Relaxed structures from a DFT study of these cases:
- an In vacancy with added H near the interface of amorphous HfO2 on amorphous In2O3
- an In vacancy near the interface of amorphous HfO2 on amorphous In2O3

They can include metastable forms and reference structures, such as a clean host or a free molecule. Learned potentials proposed many of the starting structures, and made any amorphous part.

A periodic cell (HHf40In51O158, charge -1, net moment 1 μB), relaxed in r2SCAN:
250
Lattice="11 0 0 0 11 0 0 0 26.2338" pbc="T T T"
O 10.823 9.332 0.067
O 5.817 9.447 0.226
O 9.406 7.002 0.262
Hf 7.667 8.09 0.278
Hf 5.509 5.497 0.403
O 0.921 0.648 0.549
O 3.799 6.441 0.583
In 9.677 0.092 0.67
O 2.529 3.47 0.733
O 7.646 0.883 0.752
O 10.886 4.479 0.818
In 1.801 5.548 0.864
O 2.686 9.609 1.111
In 0.654 2.61 1.24
In 4.345 8.333 1.402
In 5.742 0.325 1.471
O 3.785 1.252 1.621
O 6.411 7.172 1.677
O 8.583 9.373 1.663
O 9.777 1.813 1.996
In 7.907 2.936 2.079
In 10.587 8.402 2.073
O 5.589 4.636 2.187
In 2.116 0.08 2.51
O 8.358 4.957 2.479
O 0.725 6.693 2.454
In 4.127 3.171 2.594
O 6.079 2.054 2.749
O 2.585 4.81 2.919
O 1.285 1.94 3.18
O 0.376 10.002 3.231
O 5.782 10.178 3.229
O 3.784 7.968 3.327
In 10.119 5.492 3.466
In 6.799 5.943 3.516
In 7.647 9.099 3.613
O 9.361 7.753 3.753
In 2.271 6.698 4.041
In 10.225 1.686 4.08
O 8.255 2.47 4.285
In 1.864 3.6 4.505
O 10.757 3.718 4.495
In 6.508 1.139 4.623
O 6.391 7.747 4.574
O 2.764 10.817 4.555
O 3.823 2.737 4.679
In 4.388 9.313 4.875
O 7.988 10.639 4.945
O 8.745 5.568 5.2
O 0.443 6.11 5.191
In 0.977 9.918 5.339
O 6.214 5.162 5.398
O 2.291 8.235 5.541
O 2.957 5.349 5.616
O 10.487 0.553 5.757
O 5.088 0.241 5.911
In 9.807 7.252 5.903
In 8.075 3.825 5.98
In 3.153 1.14 6.226
In 4.62 4.113 6.194
O 6.452 2.607 6.306
O 1.449 2.727 6.454
In 6.265 7.021 6.589
In 0.207 4.589 6.745
O 10.623 9.021 6.679
O 4.678 8.439 6.838
In 8.793 10.224 6.813
O 8.151 8.077 6.945
In 2.984 6.954 7.134
O 1.686 10.924 7.355
O 9.654 3.214 7.528
In 0.127 1.482 7.605
O 4.012 2.6 7.601
O 4.687 5.718 7.669
In 5.844 1.332 7.819
O 10.199 6.17 7.808
O 7.178 10.663 8.137
O 1.734 5.001 8.245
O 7.543 5.209 8.471
O 4.355 0.091 8.621
In 0.546 9.433 8.601
O 9.883 10.994 8.588
O 1.901 7.792 8.698
O 6.374 7.558 8.786
In 5.419 9.348 8.799
In 8.513 7.131 8.872
In 2.804 3.473 9.114
O 1.365 1.937 9.423
O 6.938 2.177 9.421
In 8.613 3.789 9.513
In 5.734 5.672 9.521
In 0.615 6.285 9.483
O 10.305 8.057 9.776
In 2.853 0.275 9.977
In 8.206 0.449 10.002
O 4.496 4.1 10.138
O 10.445 4.822 10.509
O 1.275 10.083 10.511
O 3.915 9.134 10.598
O 9.371 2.167 10.689
O 6.547 10.101 10.724
O 7.974 7.402 10.939
In 0.312 2.802 11.134
In 5.641 2.637 11.157
O 3.889 1.401 11.347
O 7.278 4.284 11.327
H 4.601 9.108 11.288
O 2.168 3.764 11.405
O 5.105 6.445 11.38
O 1.635 6.537 11.563
In 9.621 8.393 11.72
In 2.114 8.583 11.707
O 8.94 10.375 11.839
In 3.534 5.264 11.976
O 6.962 1.336 12.138
In 6.878 6.683 12.491
In 8.345 2.953 12.579
In 0.022 5.586 12.706
O 0.863 1.445 12.784
In 2.936 2.289 13.005
O 4.659 3.591 13.016
O 10.308 3.695 12.981
In 7.013 10.405 12.98
O 0.276 9.001 13.07
O 5.973 8.61 13.176
O 9.503 6.948 13.253
In 10.316 10.883 13.382
O 3.206 8.906 13.456
O 9.244 1.586 14.01
O 3.856 5.968 14.038
O 1.695 3.778 14.183
O 7.212 3.476 14.332
O 3.614 0.954 14.531
O 6.427 6.122 14.462
O 8.897 9.39 14.513
Hf 0.164 2.549 14.604
O 0.679 6.264 14.655
Hf 4.614 7.993 14.656
In 2.243 10.325 14.675
Hf 5.392 4.267 14.812
O 6.862 0.296 15.011
Hf 10.437 7.933 15.02
O 0.48 0.419 15.151
Hf 2.369 5.426 15.447
O 1.21 8.724 15.609
Hf 7.946 2.093 15.663
O 9.719 3.496 15.717
O 6.3 8.421 15.792
O 3.622 3.82 15.905
O 3.883 9.654 15.966
Hf 4.903 0.55 16.142
O 9.15 6.41 16.139
O 5.899 2.486 16.305
O 3.369 7.09 16.25
Hf 7.157 6.767 16.45
Hf 8.064 9.92 16.367
O 9.132 0.676 16.571
O 0.954 2.361 16.576
O 5.767 5.255 16.681
O 9.973 9.113 16.814
Hf 9.387 4.656 17.284
O 1.744 4.988 17.334
Hf 2.279 8.442 17.311
Hf 0.11 0.709 17.375
O 6.276 10.658 17.406
O 8.057 3.131 17.521
O 3.645 1.061 17.59
Hf 2.589 3.071 17.641
O 7.796 8.269 17.75
O 1.466 10.305 17.851
Hf 6.261 3.892 18.02
O 0.691 7.411 18.111
O 7.66 5.545 18.249
O 4.411 3.35 18.554
O 10.615 4.381 18.773
Hf 9.924 8.543 18.809
O 8.518 10.267 18.798
O 1.509 1.597 18.936
O 10.09 1.476 19.028
O 3.191 8.963 19.124
Hf 6.584 9.611 19.077
Hf 2.924 0.062 19.359
Hf 1.214 5.761 19.371
O 5.835 7.785 19.383
O 2.133 3.824 19.617
O 3.142 6.22 19.586
O 9.05 7.14 19.906
O 4.972 10.641 19.891
Hf 0.242 2.851 20.13
O 6.135 4.392 20.084
Hf 7.137 6.337 20.235
O 10.505 9.807 20.268
Hf 8.963 0.49 20.429
Hf 4.102 3.561 20.539
Hf 4.014 7.626 20.532
O 7.22 1.698 20.579
O 0.501 7.337 20.654
O 3.647 1.602 20.778
O 7.206 10.136 21.033
O 0.282 4.82 21.184
O 1.932 10.627 21.196
O 9.598 2.391 21.343
O 8.438 5.045 21.275
Hf 5.645 0.668 21.547
O 5.468 6.596 21.509
Hf 7.453 3.397 21.82
Hf 0.845 8.987 21.777
Hf 9.896 6.438 21.872
O 1.077 2.387 22.006
O 3.202 4.61 21.967
O 7.808 7.477 22.025
O 5.394 2.741 22.126
O 2.769 7.975 22.085
O 9.316 0.037 22.388
O 10.009 8.425 22.675
O 4.243 10.831 22.718
Hf 2.464 0.96 22.804
Hf 8.037 9.473 22.899
Hf 1.308 4.346 23.04
O 6.446 4.704 23.175
O 0.656 6.354 23.211
Hf 10.214 1.715 23.316
Hf 6.464 6.721 23.409
O 6.765 0.226 23.489
O 8.212 2.66 23.484
Hf 4.428 4.322 23.636
O 6.127 8.756 23.601
O 0.79 0.471 23.789
O 3.051 2.695 23.768
O 9.233 6.156 23.936
O 1.127 8.876 23.912
O 4.543 6.365 23.976
O 10.796 3.557 24.149
Hf 2.587 7.179 24.1
O 2.53 5.1 24.459
Hf 5.002 10.204 24.542
Hf 10.441 7.751 24.758
O 8.539 8.914 24.819
O 3.102 0.321 24.859
O 9.326 1.011 25.042
O 3.498 8.81 24.962
Hf 7.415 1.729 25.109
O 6.818 6.521 25.448
O 5.469 1.055 25.556
O 4.983 3.864 25.557
In 9.431 4.787 25.557
Hf 1.722 10.019 25.581
O 1.215 7.093 25.716
In 3.595 2.131 25.822
O 7.868 3.508 26.161

A periodic cell (HHf40In51O158, charge +2, net moment 2 μB), relaxed in r2SCAN:
250
Lattice="11 0 0 0 11 0 0 0 26.2338" pbc="T T T"
O 10.868 9.434 0.021
Hf 7.7 8.092 0.219
O 5.883 9.419 0.181
Hf 5.554 5.458 0.344
O 9.524 7.115 0.29
O 10.975 4.498 0.423
In 1.843 5.565 0.507
O 1.045 0.759 0.563
O 3.876 6.429 0.594
In 9.795 0.163 0.674
O 7.724 0.793 0.724
O 2.687 3.597 0.995
O 2.736 9.541 1.193
In 0.715 2.778 1.293
In 5.747 0.284 1.376
In 4.425 8.294 1.485
O 3.791 1.217 1.61
O 6.448 7.148 1.638
O 8.616 9.29 1.692
O 9.834 1.944 1.93
In 10.64 8.305 1.915
In 7.88 2.915 2.078
O 5.63 4.497 2.096
O 1.432 7.102 2.075
In 2.099 0.131 2.466
O 6.145 1.879 2.702
In 4.225 2.996 2.728
O 8.255 4.851 2.832
O 1.029 4.999 2.892
O 5.46 9.881 2.995
O 0.191 10.141 3.014
O 1.328 2.013 3.215
O 4.266 7.389 3.427
In 7.412 9.181 3.357
In 6.466 5.912 3.458
In 10.078 5.35 3.618
O 10.068 7.47 3.786
In 2.43 6.432 3.854
In 10.24 1.567 3.971
O 3.536 4.473 4.147
O 8.229 2.238 4.229
O 7.178 7.546 4.513
O 2.61 10.622 4.512
In 1.645 3.604 4.625
In 6.366 1.042 4.709
O 4.37 2.009 4.71
O 10.532 3.543 4.777
In 4.165 9.079 4.758
O 7.89 10.534 4.851
In 0.719 9.627 5.016
O 2.17 8.093 5.218
O 6.402 4.963 5.427
O 1.424 5.573 5.619
O 10.649 0.535 5.691
O 9.212 5.518 5.686
In 8.96 7.554 5.661
In 8.243 3.632 5.793
In 4.769 3.675 5.924
O 5.096 10.64 6.008
In 3.231 0.838 6.21
O 6.655 2.355 6.42
O 1.859 2.52 6.361
O 4.575 7.887 6.466
O 10.289 8.983 6.474
In 8.931 10.628 6.68
In 10.869 4.95 6.935
In 2.667 6.805 6.989
In 6.001 6.369 7.058
O 7.523 7.969 7.204
O 4.173 5.188 7.265
O 9.66 3.255 7.53
In 0.361 1.685 7.55
O 4.176 2.323 7.628
O 1.83 10.977 7.652
In 5.623 9.265 7.829
In 5.968 1.307 8.138
O 7.373 10.689 8.101
O 1.615 5.012 8.227
O 10.245 6.511 8.164
O 10.076 0.272 8.409
O 1.683 7.818 8.491
O 7.383 5.386 8.588
In 0.449 9.476 8.575
In 3.122 3.742 8.73
O 4.612 10.809 8.798
In 8.534 7.303 8.922
O 5.419 7.452 8.925
O 1.536 2.28 9.369
In 8.578 3.76 9.45
In 2.833 0.484 9.629
O 6.892 2.44 9.555
In 0.756 6.178 9.679
O 9.616 9.011 9.673
In 8.595 0.118 9.997
O 4.505 4.376 10.226
In 6.065 5.949 10.181
H 3.639 7.37 10.175
O 10.295 4.641 10.312
O 1.51 10.091 10.419
O 9.377 2.034 10.727
O 2.96 7.028 10.787
O 7.912 7.2 10.942
O 6.639 10.736 10.936
In 0.351 2.922 11.064
O 3.7 1.653 11.177
In 5.551 2.701 11.186
O 0.325 7.216 11.426
O 7.332 4.409 11.492
O 1.683 4.656 11.572
In 9.55 8.331 11.727
In 1.928 8.61 11.763
In 3.63 5.322 12.004
O 9.001 10.33 12.041
O 5.414 6.48 12.078
O 6.765 1.571 12.434
In 8.403 2.887 12.532
O 0.893 1.56 12.744
In 0.066 5.579 12.778
In 7.391 6.185 12.805
O 10.271 3.728 13.011
In 7.092 10.602 13.033
In 2.942 2.191 13.078
O 4.587 3.556 13.074
O 0.456 9.136 13.283
O 9.334 6.928 13.374
O 3.288 8.763 13.371
In 10.385 10.905 13.482
O 6.315 8.696 13.805
O 9.257 1.588 14.04
O 3.722 5.885 14.083
O 1.712 3.753 14.23
O 7.279 3.61 14.384
O 3.663 0.791 14.454
Hf 0.167 2.575 14.625
O 6.27 6.16 14.627
Hf 4.512 7.744 14.562
O 9.083 9.454 14.646
In 2.243 10.196 14.622
O 0.673 6.284 14.687
Hf 5.367 4.176 14.903
O 6.957 0.328 15.047
O 0.597 0.485 15.18
Hf 10.428 7.948 15.156
O 6.523 8.598 15.282
Hf 2.313 5.357 15.496
Hf 7.976 2.131 15.662
O 1.202 8.747 15.743
O 9.736 3.508 15.753
O 3.603 3.754 15.949
O 3.901 9.578 15.988
Hf 4.904 0.504 16.139
O 5.892 2.485 16.247
O 9.092 6.339 16.157
O 3.423 7.05 16.235
Hf 8.133 9.977 16.42
Hf 7.146 6.694 16.46
O 9.224 0.697 16.608
O 0.961 2.434 16.621
O 5.729 5.199 16.768
O 9.846 8.831 16.966
Hf 9.39 4.633 17.334
Hf 2.42 8.479 17.327
Hf 0.177 0.766 17.412
O 1.798 4.978 17.403
O 6.315 10.783 17.41
O 3.591 1.008 17.535
O 7.214 8.362 17.468
O 8.061 3.107 17.552
Hf 2.625 3.039 17.682
O 1.355 10.224 18.016
Hf 6.279 3.855 18.084
O 0.865 7.38 18.115
O 7.662 5.557 18.253
O 4.459 3.235 18.599
O 10.652 4.406 18.799
O 8.553 10.13 18.79
O 10.107 1.494 19.032
O 1.539 1.601 18.962
Hf 10.257 8.559 18.974
O 3.291 8.98 19.146
Hf 6.567 9.659 19.066
Hf 2.946 0.077 19.408
Hf 1.299 5.752 19.364
O 5.882 7.847 19.523
O 2.177 3.819 19.65
O 3.236 6.182 19.621
O 9.055 7.245 19.81
O 4.997 10.743 19.866
Hf 0.257 2.872 20.144
O 6.15 4.423 20.102
Hf 7.17 6.372 20.243
Hf 8.969 0.493 20.411
O 10.555 9.943 20.391
O 7.236 1.75 20.576
Hf 4.121 3.605 20.558
O 0.491 7.463 20.588
Hf 4.07 7.612 20.566
O 3.666 1.641 20.824
O 7.211 10.19 21.023
O 0.333 4.888 21.176
O 2.008 10.653 21.219
O 9.611 2.416 21.334
O 8.488 5.084 21.258
Hf 5.661 0.724 21.539
O 5.495 6.552 21.553
Hf 7.502 3.428 21.826
Hf 0.894 9.07 21.83
Hf 9.927 6.494 21.852
O 1.122 2.425 21.99
O 3.223 4.656 22.013
O 7.843 7.503 21.992
O 2.796 7.999 22.078
O 5.412 2.79 22.151
O 9.283 0.088 22.387
O 10.029 8.474 22.67
O 4.284 10.869 22.727
Hf 2.513 1.013 22.825
Hf 8.046 9.502 22.877
Hf 1.338 4.39 23.017
O 6.508 4.713 23.207
O 0.675 6.418 23.187
Hf 10.253 1.712 23.285
Hf 6.523 6.732 23.405
O 6.8 0.245 23.516
O 8.241 2.706 23.51
Hf 4.486 4.329 23.632
O 6.153 8.762 23.581
O 0.825 0.488 23.741
O 3.035 2.751 23.831
O 9.238 6.207 23.899
O 1.179 8.953 23.884
O 10.783 3.589 24.008
O 4.598 6.356 24.027
Hf 2.652 7.242 24.048
O 2.504 5.16 24.529
Hf 5.048 10.233 24.532
Hf 10.473 7.809 24.719
O 8.566 8.932 24.793
O 3.138 0.351 24.89
O 3.545 8.843 24.946
O 9.407 1.071 25.044
Hf 7.462 1.697 25.106
In 9.394 4.657 25.32
O 6.917 6.479 25.438
O 4.98 3.84 25.535
O 5.493 1.078 25.575
O 1.284 7.28 25.637
Hf 1.808 9.998 25.612
In 3.576 2.178 25.884
O 7.847 3.508 26.18

A periodic cell (HHf40In51O158), relaxed in r2SCAN:
250
Lattice="11 0 0 0 11 0 0 0 26.2338" pbc="T T T"
O 10.881 9.503 0.013
O 5.844 9.494 0.22
Hf 5.457 5.59 0.289
O 9.519 7.194 0.313
Hf 7.698 8.164 0.274
O 10.959 4.556 0.363
O 1.049 0.878 0.538
O 3.775 6.553 0.551
In 9.836 0.244 0.694
O 7.744 0.814 0.719
In 1.715 5.723 0.774
O 2.692 3.713 0.992
O 2.784 9.753 1.11
In 5.739 0.388 1.38
In 0.72 2.916 1.383
In 4.315 8.381 1.478
O 3.787 1.333 1.596
O 6.391 7.263 1.648
O 8.635 9.335 1.728
O 9.848 2.022 1.933
O 5.588 4.678 2.049
In 10.676 8.377 1.956
In 7.912 2.996 2.06
O 1.482 7.363 2.142
In 2.106 0.212 2.463
O 6.119 2.07 2.624
In 4.207 3.168 2.671
O 0.969 4.837 2.842
O 8.267 4.92 2.845
O 0.142 10.27 3.018
O 5.614 10.22 3.167
O 1.313 2.015 3.26
In 6.491 6.001 3.449
O 4.219 7.652 3.44
In 7.458 9.269 3.418
In 10.114 5.389 3.639
In 2.375 6.59 3.848
O 10.046 7.519 3.827
In 10.232 1.58 3.988
O 3.525 4.663 4.112
O 8.215 2.247 4.163
O 2.598 10.654 4.49
In 6.281 1.058 4.583
O 4.269 2.174 4.62
In 1.665 3.673 4.573
O 7.168 7.626 4.555
O 10.512 3.548 4.852
In 4.185 9.171 4.949
O 7.91 10.613 4.919
In 0.687 9.672 5.008
O 2.102 8.175 5.298
O 6.4 5.053 5.409
O 1.381 5.627 5.574
O 10.636 0.539 5.717
In 8.208 3.652 5.721
O 9.197 5.517 5.684
In 8.95 7.544 5.722
In 4.789 3.756 5.885
O 5.035 10.897 6.006
In 3.147 0.955 6.111
O 6.599 2.403 6.318
O 1.789 2.616 6.369
O 4.456 7.778 6.46
O 10.287 8.985 6.509
In 8.91 10.597 6.725
In 10.88 4.838 6.871
In 2.625 6.808 6.99
In 5.95 6.502 7.074
O 4.2 5.157 7.321
O 7.568 7.878 7.338
In 0.327 1.658 7.541
O 9.611 3.181 7.507
O 4.131 2.275 7.602
O 1.823 10.99 7.624
In 5.897 1.156 7.894
O 10.327 6.442 8.079
O 1.613 4.99 8.198
O 7.391 10.655 8.187
O 10.083 0.217 8.447
In 0.437 9.423 8.55
O 7.35 5.291 8.605
O 1.692 7.782 8.569
In 3.119 3.719 8.66
In 8.628 7.071 8.937
O 4.641 10.815 8.988
O 5.313 7.335 9.108
In 5.963 9.264 9.145
O 1.497 2.277 9.359
O 6.825 2.277 9.443
In 8.519 3.609 9.372
In 2.775 0.48 9.578
O 9.625 8.873 9.649
In 0.744 6.117 9.678
In 8.595 0.05 10.022
O 4.501 4.279 10.236
O 10.216 4.593 10.244
In 6.083 5.786 10.247
H 3.637 7.219 10.189
O 1.49 10.066 10.394
O 9.337 1.988 10.713
O 2.96 6.924 10.833
O 7.915 7.027 10.944
O 6.904 9.945 10.856
In 0.298 2.902 11.043
In 5.521 2.505 11.1
O 3.637 1.566 11.187
O 0.306 7.191 11.435
O 7.249 4.323 11.506
O 1.616 4.62 11.523
In 9.489 8.293 11.688
In 1.939 8.578 11.713
In 3.591 5.145 11.964
O 9.11 10.319 12.06
O 5.358 6.483 12.212
O 6.791 1.444 12.325
In 8.368 2.788 12.525
O 0.864 1.561 12.742
In 0.078 5.555 12.798
In 7.489 6.055 12.807
In 7.088 10.514 12.907
O 4.61 3.402 13.039
O 10.217 3.721 12.994
In 2.923 2.096 13.09
O 3.394 8.703 13.298
O 0.635 9.18 13.313
O 9.371 6.913 13.375
In 10.442 10.868 13.522
O 6.486 8.535 13.657
O 3.788 5.619 14.033
O 9.286 1.552 14.053
Hf 4.693 7.452 14.119
O 1.699 3.747 14.202
O 3.684 0.701 14.436
O 7.276 3.489 14.35
Hf 0.163 2.568 14.623
O 6.387 5.996 14.59
In 2.284 10.075 14.614
O 0.696 6.245 14.701
O 9.136 9.392 14.661
Hf 5.362 4.06 14.869
O 6.987 0.256 15
O 6.42 8.508 15.146
O 0.648 0.479 15.205
Hf 10.427 7.887 15.213
Hf 2.36 5.351 15.496
Hf 7.977 2.068 15.657
O 9.72 3.494 15.744
O 1.183 8.697 15.788
O 3.592 3.681 15.934
O 3.484 7.1 15.991
O 9.069 6.315 16.146
Hf 4.868 0.492 16.173
O 5.896 2.452 16.244
O 3.742 9.755 16.251
Hf 7.107 6.666 16.445
Hf 8.137 9.953 16.401
O 9.243 0.65 16.607
O 0.948 2.456 16.629
O 5.705 5.168 16.734
O 9.815 8.772 16.993
Hf 9.376 4.613 17.325
Hf 2.499 8.443 17.288
Hf 0.206 0.747 17.403
O 1.883 5.015 17.407
O 7.146 8.363 17.407
O 6.336 10.797 17.392
O 8.053 3.087 17.546
O 3.604 1.085 17.587
Hf 2.627 3.027 17.69
O 1.348 10.19 18.041
Hf 6.282 3.863 18.081
O 0.867 7.362 18.127
O 7.644 5.56 18.237
O 4.462 3.29 18.596
O 10.674 4.405 18.759
O 8.544 10.111 18.782
O 10.105 1.489 19.013
O 1.53 1.584 18.964
Hf 10.297 8.552 18.984
Hf 6.561 9.656 19.05
O 3.286 8.948 19.166
Hf 2.936 0.049 19.398
Hf 1.312 5.759 19.366
O 5.885 7.844 19.53
O 2.177 3.81 19.646
O 3.25 6.189 19.631
O 9.065 7.243 19.802
O 4.997 10.739 19.848
Hf 0.258 2.873 20.13
O 6.164 4.438 20.103
Hf 7.172 6.385 20.262
Hf 8.973 0.489 20.393
O 10.555 9.95 20.402
O 7.239 1.756 20.556
Hf 4.133 3.602 20.558
O 0.503 7.48 20.605
Hf 4.071 7.61 20.606
O 3.67 1.639 20.815
O 7.208 10.195 21.01
O 0.337 4.903 21.149
O 2.019 10.648 21.221
O 9.613 2.424 21.313
O 8.496 5.095 21.264
Hf 5.67 0.725 21.528
O 5.511 6.573 21.592
Hf 7.505 3.434 21.818
Hf 9.928 6.516 21.86
Hf 0.903 9.076 21.856
O 1.124 2.427 21.971
O 3.242 4.677 21.974
O 7.852 7.531 21.981
O 5.425 2.794 22.138
O 2.795 7.979 22.122
O 9.281 0.108 22.375
O 10.027 8.501 22.683
O 4.292 10.871 22.711
Hf 2.54 1.044 22.807
Hf 8.042 9.528 22.884
Hf 1.349 4.422 23.002
O 6.521 4.73 23.202
O 0.624 6.417 23.193
Hf 10.261 1.724 23.272
Hf 6.597 6.742 23.449
O 6.8 0.262 23.494
O 8.252 2.711 23.492
Hf 4.481 4.382 23.627
O 6.158 8.775 23.595
O 0.849 0.494 23.736
O 3.032 2.796 23.804
O 9.162 6.249 23.894
O 1.176 8.958 23.909
O 10.777 3.61 23.96
O 4.667 6.384 24.126
Hf 2.651 7.261 24.13
O 2.55 5.196 24.441
Hf 5.053 10.268 24.543
O 3.164 0.434 24.847
Hf 10.455 7.849 24.752
O 8.543 8.971 24.804
O 9.424 1.078 25.023
O 3.532 8.909 24.951
Hf 7.479 1.716 25.111
In 9.395 4.671 25.274
O 4.974 3.897 25.533
O 6.944 6.527 25.485
O 5.507 1.128 25.554
O 1.231 7.24 25.634
Hf 1.788 10.132 25.573
In 3.554 2.258 25.884
O 7.885 3.505 26.15

A periodic cell (HHf40In51O158, net moment 2 μB), relaxed in r2SCAN:
250
Lattice="11 0 0 0 11 0 0 0 26.2338" pbc="T T T"
O 10.801 9.338 0.076
O 5.808 9.479 0.225
Hf 5.389 5.559 0.269
O 9.379 7.001 0.26
Hf 7.648 8.099 0.286
O 0.898 0.679 0.522
O 3.674 6.505 0.497
In 9.668 0.103 0.669
O 7.65 0.85 0.732
O 2.521 3.479 0.727
O 10.841 4.481 0.814
In 1.735 5.554 0.914
O 2.614 9.63 1.114
In 0.637 2.629 1.249
In 4.277 8.369 1.331
In 5.748 0.35 1.469
O 3.783 1.245 1.6
O 6.288 7.206 1.611
O 8.571 9.339 1.708
O 9.763 1.82 1.993
In 7.916 2.982 2.1
O 5.458 4.692 2.068
In 10.564 8.434 2.109
In 2.104 0.105 2.514
O 0.676 6.727 2.473
In 4.075 3.181 2.553
O 6.069 2.115 2.724
O 8.251 4.996 2.654
O 2.562 4.865 2.897
O 1.319 1.965 3.165
O 3.784 8.023 3.289
O 0.344 10.045 3.25
O 5.816 10.265 3.273
In 6.545 5.991 3.404
In 10.067 5.546 3.533
In 7.649 9.109 3.662
O 9.345 7.728 3.834
In 2.27 6.762 4.02
In 10.255 1.695 4.063
O 8.257 2.426 4.281
O 10.779 3.737 4.356
In 1.861 3.693 4.519
In 6.481 1.117 4.588
O 6.337 7.769 4.555
O 2.757 10.86 4.551
O 3.809 2.79 4.657
In 4.365 9.347 4.88
O 7.976 10.639 4.995
O 0.515 6.157 5.214
O 6.316 5.191 5.363
In 0.982 9.974 5.361
O 9.076 5.414 5.537
O 2.303 8.296 5.533
O 3.059 5.428 5.551
O 10.493 0.591 5.762
O 5.065 0.27 5.924
In 8.028 3.78 5.928
In 9.866 7.31 5.961
In 3.141 1.208 6.198
In 4.661 4.153 6.156
O 6.401 2.62 6.274
O 1.402 2.81 6.441
In 6.274 7.064 6.583
In 0.046 4.636 6.717
O 10.639 9.082 6.716
O 4.671 8.465 6.837
O 8.16 8.104 6.941
In 8.789 10.262 6.851
In 2.955 6.964 7.118
O 1.7 10.992 7.379
In 0.121 1.526 7.608
O 4.003 2.653 7.576
O 9.627 3.192 7.578
O 4.713 5.749 7.637
In 5.836 1.373 7.822
O 10.21 6.249 7.891
O 1.723 5.073 8.184
O 7.167 10.705 8.18
O 9.876 0.031 8.61
O 4.373 0.147 8.649
O 7.536 5.253 8.576
In 0.535 9.474 8.634
O 1.909 7.841 8.707
O 6.376 7.613 8.777
In 5.385 9.378 8.774
In 8.511 7.174 8.902
In 2.788 3.548 9.056
O 1.37 2 9.415
O 6.93 2.24 9.434
In 8.638 3.809 9.516
In 5.695 5.751 9.511
In 0.628 6.317 9.492
O 10.314 8.1 9.833
In 2.828 0.347 9.936
In 8.185 0.473 10.026
O 4.482 4.142 10.131
O 10.469 4.827 10.532
O 3.898 9.113 10.543
O 1.276 10.152 10.52
O 9.367 2.186 10.709
O 6.518 10.077 10.781
O 7.94 7.422 10.963
In 5.623 2.656 11.146
In 0.323 2.803 11.144
H 4.592 9.111 11.221
O 3.898 1.399 11.346
O 2.17 3.77 11.434
O 5.155 6.449 11.433
O 7.32 4.338 11.454
O 1.651 6.539 11.548
In 2.092 8.593 11.639
In 9.586 8.382 11.766
O 8.937 10.383 11.862
In 3.544 5.272 11.957
O 6.965 1.355 12.104
In 7.035 6.343 12.444
In 8.377 2.906 12.604
In 0.046 5.568 12.691
O 0.876 1.423 12.789
In 2.942 2.277 12.997
O 4.675 3.583 13.013
O 10.327 3.678 13.01
In 7.032 10.436 12.975
O 0.301 8.964 13.05
O 9.479 6.881 13.255
O 6.056 8.58 13.283
O 3.214 8.882 13.402
In 10.353 10.846 13.39
O 9.267 1.537 14.029
O 3.775 5.976 14.005
O 1.713 3.743 14.197
O 7.25 3.407 14.365
O 6.388 6.021 14.417
O 3.642 0.906 14.503
O 9.002 9.368 14.533
Hf 0.181 2.518 14.612
Hf 4.516 7.912 14.591
In 2.249 10.299 14.642
O 0.683 6.221 14.669
Hf 5.413 4.148 14.83
O 6.905 0.258 14.988
Hf 10.443 7.874 15.055
O 0.514 0.4 15.17
Hf 2.37 5.37 15.443
O 6.401 8.426 15.466
O 1.201 8.731 15.633
Hf 7.979 2.02 15.69
O 9.727 3.411 15.759
O 3.633 3.761 15.9
O 3.88 9.592 15.96
Hf 4.909 0.519 16.135
O 9.106 6.287 16.085
O 3.403 7.05 16.24
O 5.898 2.435 16.285
Hf 7.15 6.676 16.34
Hf 8.083 9.847 16.359
O 9.177 0.583 16.598
O 0.986 2.353 16.578
O 5.765 5.197 16.664
O 9.846 8.8 16.888
Hf 9.371 4.604 17.3
Hf 2.355 8.448 17.295
Hf 0.136 0.721 17.4
O 1.799 4.951 17.35
O 6.314 10.687 17.379
O 8.048 3.07 17.549
O 3.6 0.977 17.556
Hf 2.615 3.027 17.643
O 7.348 8.251 17.565
Hf 6.273 3.861 18.036
O 1.317 10.197 17.972
O 0.822 7.351 18.089
O 7.655 5.527 18.223
O 4.443 3.255 18.556
O 10.64 4.365 18.757
O 8.571 10.09 18.801
O 1.517 1.566 18.943
Hf 10.202 8.537 18.946
O 10.083 1.464 19.022
O 3.236 8.942 19.126
Hf 6.581 9.605 19.06
Hf 1.274 5.723 19.345
Hf 2.932 0.036 19.397
O 5.834 7.822 19.529
O 2.156 3.789 19.609
O 3.193 6.178 19.625
O 9.039 7.209 19.815
O 4.989 10.682 19.861
Hf 0.243 2.841 20.128
O 6.136 4.404 20.068
Hf 7.144 6.35 20.224
Hf 8.968 0.449 20.423
O 10.546 9.887 20.393
Hf 4.115 3.552 20.532
O 7.234 1.701 20.561
O 0.473 7.426 20.585
Hf 4.026 7.593 20.6
O 3.634 1.592 20.796
O 7.213 10.149 21.019
O 0.307 4.851 21.145
O 8.461 5.062 21.245
O 1.984 10.585 21.219
O 9.601 2.391 21.331
Hf 5.662 0.672 21.538
O 5.465 6.535 21.566
Hf 7.485 3.395 21.802
Hf 9.895 6.465 21.866
Hf 0.878 8.994 21.862
O 1.08 2.392 21.997
O 3.209 4.601 21.951
O 7.824 7.483 21.99
O 5.411 2.747 22.1
O 2.768 7.934 22.15
O 9.274 0.065 22.399
O 10.007 8.443 22.698
O 4.259 10.826 22.707
Hf 2.489 0.97 22.796
Hf 8.022 9.486 22.902
Hf 1.306 4.366 23.012
O 6.485 4.684 23.175
O 0.627 6.367 23.181
Hf 10.216 1.716 23.309
Hf 6.532 6.696 23.42
O 6.762 0.215 23.484
O 8.218 2.656 23.475
Hf 4.45 4.314 23.599
O 6.124 8.734 23.593
O 0.793 0.441 23.747
O 3.075 2.693 23.753
O 9.182 6.17 23.907
O 1.132 8.855 23.964
O 10.792 3.575 24.121
O 4.615 6.325 24.109
Hf 2.601 7.168 24.191
O 2.541 5.096 24.414
Hf 5.014 10.212 24.536
O 3.106 0.329 24.842
Hf 10.414 7.757 24.78
O 8.511 8.921 24.829
O 9.339 1.023 25.036
O 3.504 8.821 25.006
Hf 7.422 1.741 25.117
O 5.475 1.066 25.54
O 4.983 3.842 25.52
In 9.424 4.785 25.521
O 6.859 6.502 25.456
Hf 1.694 10.072 25.578
O 1.15 7.031 25.709
In 3.596 2.141 25.81
O 7.9 3.493 26.181
